Relaxed point defects in NaAg3TiSe4 (P-43m)

Each is one defect in a periodic cell, named by the atoms that it adds and removes. Nearby atoms may have rearranged, and its site needn't be the most stable one. Unless it was free, the lattice is the bulk crystal's, which may come from another functional.

Ti in place of one Na atom (Ag18Na5Se24Ti7, charge +2, atomic moments summing to 0.9 μB), relaxed in r2SCAN+rVV10:
54
Lattice="-6.1895 -6.1895 6.1895 -6.1895 6.1895 6.1895 -6.1895 0 -12.3789" pbc="T T T"
Se -7.987 1.837 -7.786
Ag -9.403 -3.155 -6.287
Na -6.193 -0.01 -6.177
Ag -9.383 3.286 -6.12
Se -10.927 -4.65 -4.701
Se -7.978 -1.809 -4.574
Se -10.685 1.677 -4.527
Se -14.14 -1.569 -4.396
Ti -9.379 -3.201 -3.176
Ag -12.309 3.265 -3.25
Ag -12.457 -3.142 -3.145
Ag -9.33 -0.084 -3.124
Ti -9.239 3.038 -3.075
Ti -15.57 -2.935 -2.992
Ag -2.981 -0.073 -2.953
Ag -15.532 0.158 -3.018
Ag -6.124 2.968 -3.016
Se -7.98 -4.616 -1.799
Se -4.605 -1.737 -1.755
Se -13.976 1.863 -1.797
Se -10.729 -1.812 -1.72
Se -7.87 1.553 -1.691
Se -10.646 4.469 -1.654
Se -17.06 -1.396 -1.506
Na -12.422 -0.015 -0.073
Ag -9.276 -3.193 -0.004
Ag -9.283 2.955 -0.005
Na -6.137 -0.015 0.065
Se -1.5 -1.398 1.493
Se -7.915 4.469 1.642
Se -7.83 -1.809 1.713
Se -13.956 -1.738 1.745
Se -10.691 1.551 1.685
Se -10.579 -4.614 1.787
Se -4.585 1.861 1.788
Ag -15.582 -0.074 2.941
Ti -2.988 -2.936 2.98
Ag -3.023 0.157 3.005
Ag -12.437 2.969 3.007
Ag -6.101 -3.139 3.135
Ag -9.231 -0.084 3.122
Ti -9.318 3.037 3.064
Ti -9.178 -3.201 3.164
Ag -6.251 3.265 3.238
Se -4.418 -1.568 4.385
Se -7.874 1.679 4.519
Se -10.582 -1.814 4.566
Se -7.632 -4.652 4.689
Ag -9.181 3.286 6.11
Ti -6.187 -6.136 6.185
Na -12.365 -0.012 6.165
Na -6.187 -0.006 6.186
Ag -9.156 -3.161 6.278
Se -10.574 1.836 7.778

Ti in place of one Ag atom (Ag17Na6Se24Ti7, charge +3), relaxed in r2SCAN+rVV10:
54
Lattice="-6.1895 -6.1895 6.1895 -6.1895 6.1895 6.1895 -6.1895 0 -12.3789" pbc="T T T"
Ag -9.212 0.024 -9.349
Se -7.726 1.791 -7.958
Ag -9.338 -3.003 -6.182
Ag -9.229 3.2 -6.203
Na -6.042 -0.083 -6.1
Se -10.684 1.707 -4.599
Se -7.837 -1.699 -4.502
Se -14.039 4.472 -4.513
Se -10.851 -4.395 -4.419
Se -13.93 -1.78 -4.416
Ag -9.339 -0.014 -3.195
Ti -12.379 -3.073 -3.086
Ti -9.128 -3.103 -3.091
Ag -3.09 0.012 -3.088
Ag -12.376 3.046 -3.097
Ti -15.458 3.089 -3.088
Ti -9.295 3.089 -3.11
Ag -15.417 -0.017 -3.009
Ag -6.204 3.112 -3.041
Se -10.821 -1.77 -1.775
Se -7.847 -4.52 -1.685
Se -4.495 -1.665 -1.662
Se -7.92 1.628 -1.729
Se -10.716 4.473 -1.684
Se -14.072 1.703 -1.603
Na -6.251 -0.046 -0.057
Ag -9.318 -3.161 -0.014
Ag -9.265 3.069 -0.012
Na -12.411 0.094 0.116
Se -7.905 -1.695 1.629
Se -10.728 -4.492 1.705
Se -14.07 -1.619 1.726
Se -10.682 1.676 1.681
Se -4.537 1.669 1.681
Se -7.889 4.528 1.654
Ag -6.173 -3.069 3.035
Ti -9.281 -3.086 3.094
Ag -15.548 0.025 3.148
Ag -9.285 -0.022 3.099
Ag -12.317 3.088 3.115
Ti -9.284 3.107 3.09
Ag -6.255 3.094 3.063
Ti -3.254 3.084 3.086
Se -7.832 -4.487 4.486
Se -4.492 -1.623 4.459
Se -7.885 1.681 4.504
Se -4.546 4.494 4.49
Se -10.665 -1.7 4.559
Na -6.16 0.09 6.061
Na -6.323 6.116 6.11
Ag -9.255 -3.167 6.201
Na -12.317 -0.043 6.239
Ag -9.307 3.072 6.195
Se -10.649 1.63 7.915

One interstitial Na atom (Ag36Na13Se48Ti12, charge +1), relaxed in r2SCAN+rVV10:
109
Lattice="6.1895 12.3789 6.1895 6.1895 6.1895 -12.3789 -6.1895 12.3789 -6.1895" pbc="T T T"
Se 1.638 20.254 -16.882
Ag -0.007 15.456 -15.451
Ti 3.087 15.467 -15.461
Ti 3.103 21.679 -15.463
Ag 3.102 18.569 -15.417
Se 4.502 14.061 -14.055
Se 1.678 16.88 -14.051
Se 4.512 20.267 -14.052
Se 4.493 26.435 -14.051
Na 0.014 12.375 -12.367
Na 6.191 12.386 -12.372
Ag -3.084 15.474 -12.376
Ag 3.105 15.483 -12.37
Na -0.002 18.577 -12.374
Ag 3.085 21.666 -12.371
Na 6.175 24.76 -12.371
Se 4.514 10.693 -10.72
Se 1.695 14.055 -10.702
Se 7.863 14.065 -10.702
Se -1.681 16.89 -10.695
Se 4.518 16.894 -10.695
Se 1.675 20.244 -10.7
Se 7.851 20.265 -10.712
Se 4.503 23.08 -10.703
Se 7.868 26.44 -10.686
Ti 3.106 9.262 -9.312
Ag 6.169 9.32 -9.25
Ag 3.115 12.375 -9.29
Ag 9.269 12.388 -9.286
Ti -3.102 15.487 -9.292
Ag 0.032 15.507 -9.319
Ti 3.105 15.476 -9.28
Ag 6.189 15.475 -9.281
Ti 9.274 15.481 -9.282
Ag 3.095 18.57 -9.286
Ag 9.259 18.579 -9.301
Ti 3.088 21.665 -9.286
Ag 6.177 21.667 -9.285
Ag 3.092 24.752 -9.284
Se 4.51 7.853 -7.88
Se 1.694 10.668 -7.904
Se 7.873 10.701 -7.867
Se -1.629 14.066 -7.877
Se 4.513 14.059 -7.863
Se 1.691 16.892 -7.862
Se 7.865 16.896 -7.867
Se 4.504 20.251 -7.87
Se 1.671 23.079 -7.871
Se 7.85 23.097 -7.881
Se 4.505 26.417 -7.852
Na 0.004 6.194 -6.195
Ag 3.114 9.282 -6.196
Na -3.086 12.377 -6.185
Na 0.315 12.375 -6.179
Na 6.189 12.385 -6.181
Ag -3.088 15.528 -6.189
Ag 3.118 15.49 -6.18
Ag 9.26 15.468 -6.181
Na 0.005 18.573 -6.205
Na 6.178 18.561 -6.203
Na 12.074 18.567 -6.205
Ag 3.081 21.663 -6.201
Ag 9.263 21.681 -6.206
Se 1.693 7.867 -4.517
Se -1.624 10.692 -4.499
Se 4.512 10.709 -4.513
Se 1.697 14.097 -4.479
Se 7.857 14.051 -4.495
Se -1.678 16.902 -4.497
Se 4.525 16.906 -4.494
Se 10.682 16.858 -4.479
Se 1.684 20.249 -4.51
Se 7.874 20.23 -4.533
Se 4.505 23.068 -4.519
Ag -0.008 3.125 -3.113
Ag -3.091 6.193 -3.091
Ag 3.107 6.199 -3.091
Ag 0.031 9.244 -3.053
Ti 3.102 9.293 -3.098
Ag 6.189 9.286 -3.102
Ag 3.107 12.389 -3.087
Ag 0.005 15.501 -3.075
Ti 3.111 15.501 -3.07
Ag 6.188 15.473 -3.085
Ti 9.267 15.453 -3.07
Ag 3.089 18.57 -3.092
Ag 9.259 18.555 -3.083
Ag -0.033 21.623 -3.131
Ag 6.193 21.647 -3.123
Ti 3.098 21.657 -3.106
Ag 3.093 24.76 -3.144
Se 1.681 4.519 -1.688
Se 4.515 7.878 -1.68
Se 1.689 10.707 -1.676
Se 4.512 14.068 -1.665
Se 1.68 16.912 -1.66
Se 7.859 16.878 -1.658
Se 4.51 20.252 -1.693
Se 1.627 23.073 -1.685
Ag 3.096 9.283 0
Na 0.006 12.377 0.001
Na 6.181 12.371 -0.01
Ag 3.092 15.479 0.002
Ag 3.096 21.618 0.002
Se 4.5 10.707 1.679
Se 7.864 14.073 1.68
Se 4.503 16.913 1.662
Ti 3.07 15.502 3.069
Se 4.487 14.094 4.471

One Na vacancy (Ag36Na11Se48Ti12, charge -1), loosely relaxed in r2SCAN+rVV10:
107
Lattice="6.1895 12.3789 6.1895 6.1895 6.1895 -12.3789 -6.1895 12.3789 -6.1895" pbc="T T T"
Se 1.681 16.886 -14.065
Na 0.008 12.374 -12.376
Ag 3.094 15.474 -12.383
Na -0.005 18.563 -12.398
Ag 3.096 21.664 -12.382
Se 4.511 10.691 -10.699
Se 1.686 14.059 -10.696
Se -1.677 16.886 -10.702
Se 4.51 16.885 -10.698
Se 1.681 20.244 -10.702
Se 4.506 23.077 -10.696
Ti 3.097 9.279 -9.289
Ag 6.197 9.275 -9.293
Ag 3.097 12.373 -9.287
Ti -3.098 15.469 -9.283
Ag -0.002 15.465 -9.281
Ti 3.096 15.472 -9.285
Ag 6.194 15.475 -9.281
Ag 3.095 18.567 -9.284
Ag 0.001 21.66 -9.285
Ti 3.095 21.663 -9.286
Ag 6.194 21.667 -9.286
Ag 3.093 24.76 -9.283
Ag 6.185 27.855 -9.291
Se 4.509 7.868 -7.878
Se 1.677 10.697 -7.869
Se 7.866 10.706 -7.862
Se -1.688 14.056 -7.871
Se 4.509 14.057 -7.873
Se 1.681 16.885 -7.871
Se 7.875 16.888 -7.87
Se 4.511 20.248 -7.876
Se 1.682 23.073 -7.869
Se 7.866 23.083 -7.863
Se 4.515 26.427 -7.86
Na 0.005 6.186 -6.187
Ag 3.098 9.28 -6.193
Na -0.017 12.374 -6.195
Na 6.196 12.376 -6.189
Ag -3.101 15.465 -6.183
Ag 3.097 15.472 -6.189
Ag 9.294 15.484 -6.185
Na 0 18.565 -6.19
Na 6.201 18.569 -6.189
Ag 3.099 21.66 -6.188
Ag 9.294 21.652 -6.195
Se 1.685 7.87 -4.506
Se -1.684 10.697 -4.51
Se 4.51 10.697 -4.509
Se -4.498 14.059 -4.502
Se 1.679 14.056 -4.511
Se 7.866 14.051 -4.516
Se -1.671 16.895 -4.514
Se 4.514 16.882 -4.508
Se 10.698 16.882 -4.505
Se 1.678 20.236 -4.519
Se 7.88 20.245 -4.509
Se 4.519 23.081 -4.518
Ag 3.093 6.185 -3.093
Ti -3.098 9.284 -3.099
Ag -0.003 9.287 -3.099
Ti 3.095 9.283 -3.095
Ag -3.095 12.382 -3.096
Ag 3.094 12.378 -3.095
Ti -3.101 15.463 -3.103
Ag -0.001 15.475 -3.094
Ti 3.095 15.473 -3.095
Ag 6.194 15.467 -3.091
Ti 9.296 15.483 -3.102
Ag -3.089 18.566 -3.089
Ag 3.098 18.569 -3.096
Ag 9.294 18.56 -3.105
Ag 0.008 21.667 -3.089
Ti 3.087 21.672 -3.086
Ag 6.191 21.655 -3.102
Ag 3.087 24.749 -3.088
Se 1.682 4.503 -1.68
Se -1.679 7.864 -1.683
Se 4.507 7.868 -1.683
Se 1.682 10.696 -1.681
Se -1.667 14.053 -1.669
Se 4.506 14.057 -1.68
Se 1.685 16.888 -1.683
Se 7.864 16.893 -1.673
Se 4.518 20.24 -1.676
Se -1.681 20.255 -1.684
Se 1.686 23.072 -1.685
Na -0.003 6.173 -0.004
Ag 3.097 9.284 0.003
Na 0.006 12.372 0.004
Na 6.191 12.379 0.011
Ag 3.095 15.475 0.004
Ag 9.279 15.468 0
Na -0.002 18.576 -0.003
Ag 3.087 21.67 -0.006
Se 1.68 7.862 1.68
Se 4.51 10.696 1.684
Se 1.672 14.053 1.671
Se 7.872 14.057 1.688
Se 4.517 16.893 1.673
Se 1.682 20.252 1.68
Ti 3.097 9.285 3.097
Ag 3.099 12.382 3.097
Ti 3.105 15.463 3.104
Ag 6.185 15.464 3.105
Ag 3.09 18.565 3.089
Se 4.503 14.059 4.501
